Relaxed structures from a DFT study of Sc in place of Al paired with O in place of N at the 180° domain wall on (21-30) in wurtzite AlN

They can include metastable forms and reference structures, such as a clean host or a free molecule. Learned potentials proposed many of the starting structures, and made any amorphous part.

The defect with the wall at one place (Al161N161OSc, charge +1), relaxed in r2SCAN+rVV10:
324
Lattice="14.9181 0 0 0 8.2116 0 -0.0002 2.931 27.5021" pbc="T T T"
N 2.64 0.24 0.379
N 7.61 0.241 0.378
N 12.584 0.242 0.383
Al 4.555 0.253 0.388
Al 9.524 0.253 0.389
Al 14.498 0.255 0.395
N 0.154 1.984 0.724
Al 2.069 1.97 0.726
N 5.124 1.985 0.718
Al 7.039 1.971 0.724
N 10.096 1.984 0.719
Al 12.01 1.972 0.727
N 2.636 5.527 1.401
Al 4.556 5.53 1.412
N 7.606 5.527 1.4
Al 9.526 5.53 1.412
N 12.579 5.529 1.406
Al 14.499 5.53 1.42
N 0.166 7.279 1.717
Al 2.053 7.272 1.709
N 5.138 7.279 1.714
Al 7.024 7.273 1.708
N 10.109 7.279 1.714
Al 11.995 7.274 1.711
N 2.65 2.589 2.394
Al 4.54 2.588 2.39
N 7.621 2.589 2.393
Al 9.511 2.588 2.39
N 12.594 2.59 2.395
Al 14.485 2.588 2.393
N 0.164 4.34 2.735
Al 2.055 4.345 2.727
N 5.136 4.341 2.732
Al 7.026 4.346 2.726
N 10.107 4.341 2.731
Al 11.998 4.346 2.728
N 2.645 7.866 3.405
Al 4.541 7.868 3.41
N 7.617 7.866 3.404
Al 9.512 7.868 3.41
N 12.59 7.867 3.406
Al 14.486 7.868 3.412
N 0.159 1.414 3.747
Al 2.056 1.411 3.747
N 5.131 1.414 3.746
Al 7.028 1.412 3.746
N 10.103 1.414 3.745
Al 12.001 1.412 3.747
N 2.645 4.93 4.422
Al 4.541 4.929 4.425
N 7.617 4.93 4.421
Al 9.513 4.929 4.424
N 12.59 4.93 4.422
Al 14.487 4.929 4.426
N 0.159 6.689 4.758
Al 2.057 6.689 4.756
N 5.131 6.689 4.758
Al 7.029 6.69 4.756
N 10.103 6.689 4.757
Al 12.002 6.69 4.756
N 2.645 1.998 5.44
Al 4.543 1.998 5.439
N 7.616 1.998 5.439
Al 9.515 1.998 5.438
N 12.589 1.999 5.44
Al 14.488 1.998 5.439
N 0.159 3.757 5.776
Al 2.055 3.758 5.77
N 5.13 3.758 5.776
Al 7.026 3.758 5.77
N 10.103 3.758 5.775
Al 11.999 3.758 5.77
Al 4.541 7.276 6.449
Al 9.513 7.276 6.447
Al 14.486 7.275 6.448
N 2.644 7.273 6.452
N 7.616 7.273 6.451
N 12.589 7.273 6.451
N 0.157 0.821 6.791
Al 2.053 0.819 6.784
N 5.129 0.821 6.793
Al 7.025 0.819 6.784
N 10.101 0.821 6.791
Al 11.998 0.819 6.783
N 2.648 4.346 7.466
Al 4.539 4.342 7.469
N 7.619 4.347 7.466
Al 9.509 4.342 7.467
N 12.593 4.347 7.464
Al 14.484 4.341 7.467
N 0.161 6.097 7.802
Al 2.051 6.099 7.804
N 5.132 6.098 7.805
Al 7.022 6.1 7.804
N 10.105 6.097 7.802
Al 11.995 6.099 7.802
N 2.65 1.408 8.482
Al 4.536 1.414 8.487
N 7.62 1.409 8.482
Al 9.505 1.414 8.484
N 12.595 1.409 8.48
Al 14.481 1.414 8.483
N 0.148 3.159 8.791
Al 2.068 3.156 8.782
N 5.117 3.16 8.798
Al 7.037 3.158 8.784
N 10.089 3.159 8.792
Al 12.008 3.157 8.779
N 2.635 6.701 9.479
Al 4.551 6.716 9.472
N 7.605 6.703 9.478
Al 9.52 6.716 9.468
N 12.58 6.704 9.475
Al 14.495 6.716 9.466
N 0.151 8.444 9.812
Al 2.066 8.433 9.805
N 5.12 8.447 9.82
Al 7.035 8.435 9.807
N 10.092 8.446 9.814
Al 12.006 8.434 9.801
Al 0.249 3.768 10.559
N 2.162 3.756 10.569
Al 5.221 3.769 10.57
N 7.134 3.758 10.569
Al 10.19 3.769 10.563
N 12.105 3.758 10.562
Al 2.737 5.486 10.905
N 4.65 5.5 10.911
Al 7.706 5.488 10.904
N 9.621 5.5 10.904
Al 12.678 5.487 10.897
N 14.594 5.497 10.903
Al 0.247 9.043 11.581
N 2.166 9.042 11.591
Al 5.221 9.046 11.594
N 7.139 9.043 11.591
Al 10.189 9.045 11.586
N 12.11 9.043 11.584
Al 2.754 2.575 11.887
N 4.638 2.584 11.908
Al 7.721 2.577 11.888
N 9.608 2.583 11.899
Al 12.692 2.576 11.875
N 14.58 2.58 11.89
Al 0.265 6.101 12.561
N 2.154 6.104 12.585
Al 5.238 6.105 12.573
N 7.127 6.106 12.583
Al 10.206 6.104 12.565
N 12.098 6.104 12.576
Al 2.752 7.86 12.905
N 4.641 7.859 12.927
Al 7.721 7.862 12.908
N 9.613 7.857 12.918
Al 12.69 7.859 12.895
N 14.583 7.853 12.909
Al 0.265 3.172 13.562
N 2.159 3.168 13.598
Al 5.238 3.174 13.595
N 7.133 3.171 13.595
Al 10.204 3.174 13.582
N 12.101 3.171 13.579
Al 2.752 4.928 13.93
N 4.646 4.932 13.94
Al 7.72 4.929 13.929
N 9.619 4.931 13.931
Al 12.689 4.925 13.916
N 14.59 4.922 13.928
Al 0.266 8.438 14.581
N 2.159 8.445 14.613
Al 5.241 8.447 14.612
N 7.136 8.447 14.614
Al 10.205 8.446 14.601
N 12.105 8.445 14.603
Al 2.756 1.992 14.939
Al 7.724 1.996 14.939
N 9.624 1.996 14.942
Al 12.681 1.995 14.912
N 14.584 1.989 14.917
N 4.649 1.998 14.957
Al 0.265 5.503 15.605
N 2.158 5.514 15.635
Al 5.24 5.515 15.626
N 7.137 5.517 15.63
Al 10.206 5.515 15.614
N 12.108 5.509 15.618
Al 12.682 7.265 15.939
N 14.585 7.261 15.94
Al 2.76 7.276 15.958
N 4.651 7.276 15.975
Al 7.727 7.276 15.96
N 9.626 7.274 15.962
Al 0.273 2.619 16.541
Al 5.261 2.586 16.64
N 7.156 2.583 16.644
Al 10.197 2.592 16.624
N 12.11 2.591 16.619
N 2.141 2.575 16.654
Al 2.758 4.347 16.988
N 4.652 4.339 16.987
Al 7.73 4.348 16.98
N 9.629 4.347 16.979
N 14.591 4.329 16.998
Al 12.683 4.351 16.977
Al 0.278 7.8 17.596
N 12.108 7.851 17.644
Al 10.197 7.849 17.653
N 2.146 7.884 17.659
Al 5.263 7.863 17.659
N 7.158 7.865 17.661
O 14.512 9.56 17.781
Al 12.586 9.608 17.942
Al 2.8 9.626 17.994
N 4.677 9.623 17.993
Al 7.743 9.626 18.003
N 9.661 9.626 18.001
N 2.164 4.945 18.678
Al 5.253 4.934 18.678
N 7.151 4.931 18.677
Al 10.206 4.933 18.673
N 12.105 4.942 18.666
Al 0.273 4.982 18.68
Al 2.765 6.703 19.024
N 4.659 6.698 19.014
Al 7.732 6.691 19.021
N 9.629 6.691 19.017
Al 12.685 6.698 19.022
N 14.592 6.755 19.008
Sc 0.179 10.209 19.685
N 2.233 10.211 19.688
Al 5.249 10.213 19.7
N 7.152 10.21 19.693
Al 10.238 10.21 19.701
N 12.209 10.204 19.677
Al 2.777 3.776 20.041
N 4.668 3.767 20.033
Al 7.738 3.756 20.036
N 9.65 3.753 20.032
Al 12.677 3.809 20.05
N 14.559 3.906 20.063
N 2.168 7.277 20.715
Al 5.254 7.278 20.717
N 7.151 7.279 20.711
Al 10.206 7.27 20.719
N 12.104 7.263 20.713
Al 0.274 7.251 20.753
N 9.649 9.043 21.048
Al 2.777 9.033 21.069
N 4.668 9.036 21.054
Al 7.739 9.04 21.054
Al 12.678 9.007 21.1
N 14.56 8.96 21.163
N 2.17 4.346 21.729
Al 5.252 4.346 21.734
N 7.15 4.344 21.724
Al 10.204 4.346 21.745
N 12.098 4.345 21.742
Al 0.275 4.368 21.773
Al 2.765 6.105 22.08
N 4.66 6.105 22.065
Al 7.727 6.105 22.075
N 9.623 6.105 22.071
Al 12.696 6.102 22.089
N 14.593 6.105 22.102
N 7.149 9.622 22.744
Al 0.271 9.612 22.809
N 2.168 9.622 22.751
Al 5.25 9.623 22.756
Al 10.204 9.625 22.766
N 12.099 9.625 22.764
Al 2.762 3.172 23.09
N 4.658 3.173 23.08
Al 7.728 3.173 23.089
N 9.622 3.174 23.089
Al 12.696 3.171 23.097
N 14.596 3.168 23.09
Al 0.268 6.697 23.792
N 2.167 6.69 23.765
Al 5.243 6.691 23.768
N 7.138 6.687 23.762
Al 10.209 6.691 23.772
N 12.107 6.69 23.77
Al 2.762 8.446 24.111
N 4.656 8.45 24.102
Al 7.727 8.445 24.106
N 9.621 8.447 24.107
Al 12.697 8.446 24.122
N 14.594 8.446 24.143
Al 0.268 3.757 24.799
N 2.16 3.76 24.775
Al 5.242 3.757 24.788
N 7.132 3.761 24.775
Al 10.211 3.757 24.793
N 12.104 3.762 24.781
Al 2.757 5.514 25.129
N 4.646 5.513 25.114
Al 7.727 5.514 25.126
N 9.618 5.513 25.117
Al 12.699 5.515 25.134
N 14.59 5.511 25.126
Al 0.272 9.043 25.833
N 2.158 9.035 25.798
Al 5.243 9.042 25.809
N 7.128 9.035 25.793
Al 10.211 9.042 25.813
N 12.097 9.037 25.804
Al 2.741 10.785 26.106
N 4.659 10.788 26.107
Al 7.71 10.785 26.105
N 9.629 10.788 26.109
Al 12.682 10.785 26.112
N 14.604 10.789 26.116
Al 0.253 6.131 26.802
N 2.169 6.117 26.792
Al 5.226 6.131 26.792
N 7.141 6.118 26.79
Al 10.197 6.132 26.795
N 12.112 6.12 26.795
Al 2.742 7.848 27.131
Al 7.71 7.849 27.129
Al 12.683 7.85 27.136
N 4.655 7.862 27.13
N 9.624 7.861 27.131
N 14.599 7.859 27.144

The defect with the wall at one place (Al161N161OSc, charge +1), relaxed in r2SCAN+rVV10:
324
Lattice="14.9181 0 0 0 8.2116 0 -0.0002 2.931 27.5021" pbc="T T T"
N 2.651 0.239 0.368
N 7.622 0.239 0.375
N 12.595 0.237 0.376
Al 14.508 0.249 0.365
Al 4.566 0.25 0.369
Al 9.535 0.25 0.376
N 0.163 1.979 0.71
Al 2.079 1.968 0.704
N 5.135 1.981 0.711
Al 7.05 1.969 0.71
N 10.107 1.982 0.717
Al 12.02 1.967 0.711
N 2.646 5.524 1.391
Al 4.568 5.527 1.393
N 7.617 5.524 1.397
Al 9.535 5.527 1.4
N 12.591 5.523 1.397
Al 14.51 5.524 1.388
N 0.177 7.273 1.697
Al 2.064 7.269 1.681
N 5.148 7.276 1.705
Al 7.035 7.27 1.694
N 10.119 7.277 1.714
Al 12.003 7.268 1.694
N 2.658 2.586 2.383
Al 4.55 2.586 2.372
N 7.629 2.587 2.389
Al 9.518 2.586 2.38
N 12.603 2.585 2.392
Al 14.492 2.582 2.368
N 0.174 4.334 2.716
Al 2.066 4.341 2.702
N 5.143 4.339 2.724
Al 7.035 4.343 2.714
N 10.115 4.34 2.733
Al 12.004 4.342 2.712
N 2.655 7.864 3.386
Al 4.552 7.867 3.388
N 7.622 7.864 3.401
Al 9.518 7.867 3.401
N 12.597 7.861 3.405
Al 14.491 7.865 3.369
N 0.167 1.403 3.735
Al 2.067 1.406 3.723
N 5.137 1.412 3.737
Al 7.036 1.411 3.735
N 10.11 1.413 3.746
Al 12.004 1.409 3.736
N 2.651 4.926 4.41
Al 4.551 4.928 4.407
N 7.62 4.929 4.42
Al 9.515 4.928 4.418
N 12.598 4.926 4.42
Al 14.49 4.92 4.388
N 0.172 6.681 4.724
Al 2.075 6.688 4.719
N 5.131 6.689 4.748
Al 7.031 6.689 4.745
Al 12 6.685 4.745
N 10.107 6.691 4.763
N 2.648 1.991 5.425
Al 4.55 1.996 5.42
N 7.619 1.998 5.435
Al 9.515 1.996 5.432
N 12.599 1.995 5.441
Al 14.492 1.984 5.412
N 0.172 3.743 5.747
Al 2.075 3.746 5.745
N 5.129 3.756 5.768
Al 7.029 3.757 5.766
N 10.105 3.757 5.781
Al 11.997 3.758 5.764
Al 14.483 7.312 6.347
N 2.645 7.283 6.426
Al 4.558 7.285 6.431
Al 9.495 7.279 6.446
N 7.599 7.276 6.45
N 12.615 7.267 6.46
N 0.165 0.81 6.804
Al 2.073 0.832 6.783
N 5.126 0.828 6.785
Al 7.025 0.829 6.786
N 10.104 0.82 6.793
Al 11.998 0.828 6.794
Al 14.479 4.281 7.402
N 2.647 4.332 7.451
Al 4.558 4.331 7.46
N 7.597 4.346 7.467
Al 9.493 4.344 7.465
N 12.61 4.365 7.465
O 0.245 6.042 7.588
Al 2.171 6.089 7.749
N 5.094 6.107 7.807
Al 7.013 6.107 7.809
N 10.079 6.104 7.799
Al 11.956 6.107 7.8
N 2.651 1.423 8.472
Al 4.55 1.415 8.479
N 7.605 1.412 8.483
Al 9.503 1.415 8.484
N 12.592 1.426 8.483
Al 14.483 1.463 8.486
N 0.165 3.235 8.814
Al 2.072 3.179 8.828
N 5.126 3.172 8.823
Al 7.023 3.172 8.827
N 10.098 3.179 8.82
Al 11.991 3.184 8.831
N 2.548 6.686 9.483
Al 4.519 6.692 9.507
N 7.603 6.691 9.498
Al 9.507 6.694 9.506
N 12.523 6.693 9.493
Sc 14.577 6.691 9.492
N 5.106 8.446 9.838
Al 7.018 8.449 9.842
N 10.088 8.46 9.839
Al 11.979 8.469 9.847
Al 2.08 8.502 9.856
N 0.197 8.599 9.868
N 2.653 3.744 10.519
Al 4.55 3.751 10.525
N 7.604 3.76 10.517
Al 9.502 3.759 10.523
N 12.589 3.759 10.52
Al 14.483 3.732 10.559
Al 2.079 5.488 10.906
N 5.107 5.524 10.854
Al 7.018 5.521 10.86
N 10.088 5.517 10.861
Al 11.979 5.514 10.874
N 0.197 5.44 10.969
N 2.658 9.038 11.548
N 7.606 9.037 11.53
Al 9.504 9.039 11.54
N 12.587 9.039 11.535
Al 4.552 9.039 11.551
Al 14.482 9.061 11.578
N 0.164 2.586 11.907
Al 2.061 2.583 11.895
N 5.133 2.587 11.877
Al 7.029 2.586 11.881
N 10.097 2.586 11.871
Al 11.992 2.586 11.886
N 2.657 6.106 12.57
Al 4.553 6.106 12.572
N 7.607 6.104 12.55
Al 9.506 6.104 12.562
N 12.589 6.104 12.556
Al 14.486 6.093 12.614
N 0.161 7.861 12.895
Al 2.061 7.864 12.903
N 5.134 7.866 12.895
Al 7.028 7.866 12.895
N 10.099 7.866 12.886
Al 11.995 7.865 12.895
N 2.649 3.171 13.575
Al 4.547 3.172 13.578
N 7.618 3.168 13.568
Al 9.514 3.172 13.574
N 12.59 3.171 13.57
Al 14.489 3.178 13.597
N 0.163 4.927 13.948
Al 2.059 4.927 13.928
N 5.135 4.929 13.913
Al 7.03 4.926 13.912
N 10.101 4.931 13.908
Al 11.995 4.927 13.916
Al 9.515 8.45 14.594
Al 14.489 8.45 14.605
N 2.653 8.454 14.587
Al 4.545 8.45 14.599
N 7.625 8.454 14.581
N 12.597 8.453 14.58
N 0.167 1.992 14.931
Al 2.058 1.996 14.939
N 5.139 1.994 14.923
Al 7.029 1.995 14.932
N 10.111 1.995 14.92
Al 12 1.995 14.934
N 2.66 5.518 15.61
Al 4.545 5.523 15.619
N 7.628 5.516 15.599
Al 9.514 5.524 15.615
N 12.599 5.516 15.603
Al 14.485 5.524 15.639
N 0.153 7.27 15.922
Al 2.075 7.266 15.917
N 5.128 7.269 15.915
Al 7.047 7.266 15.911
N 10.098 7.27 15.913
Al 12.016 7.266 15.912
N 2.645 2.601 16.601
Al 4.56 2.613 16.601
N 7.617 2.599 16.596
Al 9.531 2.612 16.598
N 12.588 2.599 16.598
Al 14.504 2.612 16.607
N 0.159 4.34 16.949
Al 2.073 4.331 16.942
N 5.133 4.343 16.938
Al 7.047 4.331 16.935
N 10.102 4.343 16.936
Al 12.015 4.33 16.937
Al 0.259 7.878 17.702
N 2.173 7.866 17.691
Al 5.233 7.877 17.697
N 7.147 7.865 17.686
Al 10.202 7.877 17.696
N 12.117 7.864 17.687
Al 2.747 9.596 18.035
N 4.661 9.608 18.027
Al 7.718 9.595 18.032
N 9.633 9.609 18.026
Al 12.688 9.594 18.034
N 14.603 9.608 18.032
Al 0.258 4.942 18.728
N 2.178 4.941 18.714
Al 5.231 4.942 18.72
N 7.151 4.939 18.708
Al 10.201 4.942 18.72
N 12.121 4.939 18.709
Al 2.762 6.686 19.019
N 4.648 6.691 19.023
Al 7.733 6.685 19.016
N 9.619 6.691 19.022
Al 12.704 6.684 19.017
N 14.591 6.691 19.025
Al 0.272 10.212 19.701
N 2.163 10.214 19.703
Al 5.246 10.212 19.698
N 7.136 10.213 19.701
Al 10.217 10.212 19.698
N 12.107 10.213 19.702
Al 2.759 3.758 20.036
N 4.65 3.753 20.039
Al 7.731 3.758 20.034
N 9.621 3.753 20.04
Al 12.702 3.758 20.035
N 14.593 3.753 20.043
Al 0.271 7.281 20.72
N 2.167 7.279 20.714
Al 5.245 7.28 20.718
N 7.141 7.278 20.712
Al 10.216 7.28 20.718
N 12.112 7.278 20.713
Al 2.756 9.036 21.055
N 4.654 9.038 21.053
Al 7.729 9.036 21.055
N 9.626 9.038 21.054
Al 12.701 9.035 21.055
N 14.598 9.038 21.055
Al 0.27 4.341 21.734
N 2.167 4.342 21.73
Al 5.244 4.342 21.732
N 7.14 4.342 21.729
Al 10.216 4.341 21.733
N 12.111 4.342 21.73
Al 2.755 6.102 22.064
N 4.654 6.101 22.065
Al 7.728 6.102 22.064
N 9.626 6.101 22.066
Al 12.7 6.102 22.064
N 14.599 6.101 22.066
Al 0.269 9.622 22.747
N 2.167 9.623 22.748
Al 5.242 9.622 22.746
N 7.141 9.622 22.748
Al 10.214 9.621 22.747
N 12.112 9.622 22.748
Al 2.758 3.17 23.078
N 4.654 3.17 23.083
Al 7.731 3.17 23.078
N 9.627 3.17 23.084
Al 12.702 3.17 23.079
N 14.598 3.169 23.084
Al 0.27 6.688 23.756
N 2.168 6.686 23.759
Al 5.244 6.688 23.755
N 7.141 6.686 23.76
Al 10.216 6.688 23.757
N 12.113 6.685 23.76
Al 2.759 8.443 24.091
N 4.656 8.445 24.099
Al 7.732 8.443 24.093
N 9.628 8.445 24.102
Al 12.703 8.443 24.092
N 14.6 8.444 24.1
Al 0.273 3.754 24.775
N 2.164 3.759 24.772
Al 5.247 3.754 24.775
N 7.138 3.759 24.774
Al 10.218 3.754 24.778
N 12.109 3.758 24.774
Al 2.762 5.511 25.111
N 4.652 5.51 25.11
Al 7.735 5.512 25.113
N 9.624 5.51 25.113
Al 12.705 5.511 25.113
N 14.596 5.509 25.11
Al 0.276 9.038 25.792
N 2.162 9.033 25.789
Al 5.251 9.038 25.792
N 7.137 9.033 25.791
Al 10.221 9.038 25.796
N 12.107 9.032 25.791
Al 2.748 10.781 26.087
N 4.668 10.783 26.101
Al 7.72 10.782 26.092
N 9.64 10.784 26.106
Al 12.689 10.78 26.091
N 14.609 10.783 26.1
Al 0.262 6.128 26.775
N 2.177 6.116 26.784
Al 5.237 6.128 26.776
N 7.152 6.116 26.786
Al 10.206 6.128 26.78
N 12.122 6.114 26.788
Al 2.751 7.846 27.11
Al 7.722 7.847 27.116
Al 12.691 7.845 27.113
N 4.664 7.858 27.122
N 9.637 7.859 27.129
N 14.606 7.857 27.121

The defect with the wall at one place (Al161N161OSc, charge +1), relaxed in r2SCAN+rVV10:
324
Lattice="14.9181 0 0 0 8.2116 0 -0.0002 2.931 27.5021" pbc="T T T"
N 2.642 0.24 0.377
N 7.613 0.24 0.376
N 12.586 0.24 0.377
Al 4.556 0.252 0.38
Al 9.527 0.252 0.38
Al 14.501 0.252 0.381
N 0.155 1.982 0.716
Al 2.07 1.97 0.717
N 5.126 1.983 0.716
Al 7.041 1.97 0.716
N 10.098 1.982 0.715
Al 12.013 1.97 0.716
N 2.638 5.526 1.398
Al 4.558 5.529 1.404
N 7.609 5.526 1.397
Al 9.529 5.529 1.403
N 12.583 5.527 1.398
Al 14.503 5.528 1.403
N 0.168 7.277 1.71
Al 2.054 7.271 1.7
N 5.14 7.278 1.712
Al 7.026 7.271 1.7
N 10.112 7.278 1.71
Al 11.998 7.271 1.699
N 2.652 2.588 2.391
Al 4.542 2.587 2.383
N 7.623 2.588 2.39
Al 9.512 2.587 2.381
N 12.596 2.588 2.389
Al 14.487 2.586 2.38
N 0.166 4.339 2.727
Al 2.057 4.344 2.718
N 5.137 4.34 2.729
Al 7.028 4.345 2.718
N 10.11 4.34 2.727
Al 12.001 4.344 2.716
N 2.647 7.864 3.402
Al 4.543 7.867 3.402
N 7.618 7.865 3.401
Al 9.514 7.867 3.4
N 12.592 7.865 3.399
Al 14.488 7.866 3.398
N 0.161 1.411 3.738
Al 2.059 1.41 3.738
N 5.132 1.413 3.743
Al 7.029 1.41 3.738
N 10.105 1.413 3.74
Al 12.002 1.41 3.734
N 2.647 4.928 4.419
Al 4.543 4.928 4.417
N 7.618 4.928 4.418
Al 9.514 4.928 4.414
N 12.592 4.928 4.416
Al 14.489 4.926 4.413
N 0.161 6.686 4.749
Al 2.06 6.688 4.747
Al 7.03 6.688 4.747
Al 12.003 6.688 4.743
N 5.132 6.688 4.755
N 10.104 6.688 4.752
N 2.647 1.996 5.437
Al 4.545 1.996 5.432
N 7.617 1.998 5.436
Al 9.515 1.997 5.428
N 12.592 1.997 5.432
Al 14.49 1.996 5.423
N 0.16 3.754 5.77
Al 2.057 3.756 5.763
N 5.131 3.757 5.775
Al 7.027 3.757 5.763
N 10.104 3.756 5.771
Al 12 3.756 5.758
N 2.646 7.271 6.449
Al 4.544 7.274 6.443
N 7.615 7.272 6.448
Al 9.512 7.275 6.437
N 12.591 7.272 6.444
Al 14.489 7.272 6.431
N 0.161 0.817 6.778
Al 2.058 0.817 6.776
N 5.129 0.821 6.792
Al 7.025 0.819 6.776
N 10.101 0.82 6.785
Al 11.996 0.817 6.766
N 2.649 4.343 7.465
Al 4.542 4.34 7.465
N 7.619 4.345 7.463
Al 9.508 4.341 7.458
N 12.595 4.345 7.459
Al 14.486 4.337 7.455
N 0.164 6.092 7.791
Al 2.056 6.096 7.796
N 5.133 6.097 7.804
Al 7.023 6.099 7.798
N 10.105 6.097 7.797
Al 11.992 6.097 7.787
N 2.654 1.405 8.484
Al 4.543 1.414 8.485
N 7.62 1.409 8.477
Al 9.503 1.416 8.472
N 12.595 1.408 8.468
Al 14.478 1.413 8.454
N 0.148 3.151 8.789
Al 2.073 3.155 8.78
N 5.117 3.161 8.8
Al 7.038 3.159 8.781
N 10.089 3.159 8.788
Al 12.006 3.155 8.768
Al 14.486 6.709 9.44
N 2.639 6.697 9.478
Al 4.561 6.715 9.472
N 7.607 6.701 9.474
Al 9.519 6.715 9.459
N 12.576 6.706 9.467
N 0.151 8.438 9.785
Al 2.077 8.425 9.796
N 5.126 8.448 9.824
Al 7.044 8.434 9.803
N 10.09 8.448 9.808
Al 11.997 8.437 9.78
Al 0.244 3.757 10.551
N 2.155 3.755 10.575
Al 5.227 3.766 10.572
N 7.14 3.757 10.568
Al 10.19 3.768 10.557
N 12.108 3.752 10.556
Al 2.747 5.485 10.903
N 4.654 5.5 10.915
Al 7.713 5.488 10.902
N 9.63 5.502 10.899
Al 12.662 5.482 10.88
N 14.582 5.487 10.878
Al 0.239 9.086 11.5
N 2.128 9.038 11.604
N 7.166 9.043 11.587
Al 5.25 9.05 11.596
Al 10.177 9.055 11.576
N 12.117 9.054 11.565
Al 2.753 2.58 11.901
N 4.638 2.579 11.908
Al 7.731 2.584 11.893
N 9.618 2.591 11.901
Al 12.678 2.592 11.892
N 14.573 2.579 11.922
Al 0.275 6.044 12.51
N 2.137 6.13 12.579
Al 5.261 6.107 12.575
N 7.149 6.111 12.581
Al 10.195 6.093 12.57
N 12.098 6.097 12.566
O 14.497 7.8 12.696
Al 2.793 7.871 12.908
N 4.666 7.861 12.915
Al 7.741 7.868 12.92
N 9.652 7.864 12.925
Al 12.583 7.851 12.86
Al 0.269 3.23 13.604
N 2.159 3.189 13.597
Al 5.249 3.179 13.601
N 7.146 3.173 13.595
Al 10.203 3.179 13.598
N 12.1 3.187 13.587
Al 2.76 4.945 13.945
N 4.654 4.942 13.934
Al 7.727 4.932 13.941
N 9.624 4.935 13.938
Al 12.68 4.941 13.943
N 14.588 5.002 13.928
Sc 0.178 8.449 14.606
N 7.147 8.45 14.613
N 12.204 8.445 14.598
N 2.23 8.451 14.61
Al 5.245 8.453 14.623
Al 10.236 8.451 14.624
Al 2.771 2.018 14.96
N 4.664 2.008 14.952
Al 7.733 1.997 14.955
N 9.645 1.994 14.952
Al 12.672 2.051 14.969
N 14.556 2.147 14.982
N 2.165 5.52 15.635
Al 5.251 5.52 15.637
N 7.148 5.521 15.631
Al 10.203 5.512 15.64
N 12.1 5.506 15.634
Al 0.271 5.494 15.673
Al 12.675 7.25 16.021
Al 2.774 7.275 15.99
N 4.665 7.277 15.975
Al 7.735 7.282 15.974
N 9.646 7.284 15.968
N 14.557 7.202 16.084
N 7.147 2.585 16.645
Al 0.272 2.61 16.693
N 2.167 2.587 16.651
Al 5.25 2.587 16.655
Al 10.202 2.587 16.665
N 12.096 2.586 16.663
Al 2.763 4.347 17.001
N 4.657 4.347 16.986
Al 7.725 4.346 16.995
N 9.621 4.347 16.991
Al 12.693 4.344 17.009
N 14.591 4.347 17.021
Al 0.271 7.854 17.727
N 2.167 7.864 17.671
Al 5.25 7.865 17.674
N 7.147 7.864 17.663
Al 10.203 7.867 17.684
N 12.097 7.867 17.683
Al 2.759 9.624 18.014
N 4.656 9.625 18.002
Al 7.725 9.625 18.013
N 9.62 9.626 18.01
Al 12.693 9.624 18.021
N 14.595 9.62 18.012
Al 0.267 4.938 18.712
N 2.166 4.934 18.685
Al 5.241 4.932 18.689
N 7.137 4.931 18.682
Al 10.208 4.933 18.693
N 12.106 4.935 18.689
Al 2.759 6.692 19.035
N 4.654 6.693 19.021
Al 7.724 6.69 19.029
N 9.62 6.691 19.026
Al 12.695 6.691 19.045
N 14.592 6.689 19.061
Al 0.266 10.211 19.716
N 2.164 10.21 19.699
Al 5.239 10.211 19.705
N 7.136 10.211 19.698
Al 10.209 10.211 19.71
N 12.108 10.211 19.705
Al 2.753 3.759 20.045
N 4.65 3.759 20.035
Al 7.724 3.758 20.043
N 9.621 3.759 20.038
Al 12.696 3.759 20.049
N 14.594 3.756 20.047
Al 0.268 7.279 20.745
N 2.165 7.279 20.72
Al 5.239 7.279 20.722
N 7.135 7.278 20.715
Al 10.207 7.278 20.725
N 12.104 7.279 20.725
Al 2.753 9.038 21.062
N 4.65 9.038 21.053
Al 7.723 9.038 21.059
N 9.62 9.038 21.056
Al 12.695 9.038 21.066
N 14.594 9.038 21.062
Al 0.265 4.344 21.744
N 2.162 4.345 21.731
Al 5.238 4.344 21.735
N 7.134 4.345 21.729
Al 10.209 4.345 21.737
N 12.106 4.346 21.734
Al 2.753 6.103 22.077
N 4.649 6.103 22.069
Al 7.723 6.103 22.073
N 9.619 6.103 22.071
Al 12.695 6.104 22.081
N 14.593 6.101 22.082
N 7.134 9.624 22.748
Al 0.264 9.625 22.76
N 2.162 9.624 22.75
Al 5.236 9.623 22.753
Al 10.207 9.623 22.755
N 12.107 9.624 22.753
Al 2.753 3.172 23.087
N 4.648 3.172 23.083
Al 7.724 3.172 23.084
N 9.62 3.172 23.085
Al 12.697 3.172 23.089
N 14.593 3.172 23.09
Al 0.265 6.69 23.773
N 2.163 6.688 23.765
Al 5.237 6.69 23.764
N 7.134 6.688 23.762
Al 10.209 6.69 23.766
N 12.106 6.688 23.767
Al 2.753 8.446 24.101
N 4.649 8.448 24.102
Al 7.724 8.446 24.1
N 9.62 8.447 24.103
Al 12.697 8.446 24.103
N 14.594 8.447 24.106
Al 0.266 3.756 24.787
N 2.158 3.761 24.776
Al 5.239 3.756 24.783
N 7.13 3.761 24.774
Al 10.21 3.756 24.784
N 12.102 3.761 24.777
Al 2.755 5.514 25.122
N 4.645 5.512 25.114
Al 7.726 5.514 25.12
N 9.616 5.512 25.115
Al 12.699 5.514 25.124
N 14.589 5.511 25.119
Al 0.269 9.041 25.805
N 2.155 9.035 25.793
Al 5.242 9.041 25.802
N 7.127 9.034 25.792
Al 10.213 9.041 25.802
N 12.1 9.035 25.794
Al 2.739 10.784 26.099
N 4.659 10.786 26.106
Al 7.71 10.784 26.098
N 9.63 10.786 26.106
Al 12.683 10.784 26.1
N 14.603 10.786 26.107
Al 0.255 6.13 26.789
N 2.17 6.118 26.79
Al 5.227 6.13 26.786
N 7.141 6.117 26.788
Al 10.198 6.131 26.786
N 12.113 6.118 26.79
Al 2.741 7.849 27.122
Al 7.712 7.849 27.121
Al 12.685 7.849 27.122
N 4.655 7.861 27.128
N 9.626 7.861 27.127
N 14.6 7.86 27.128
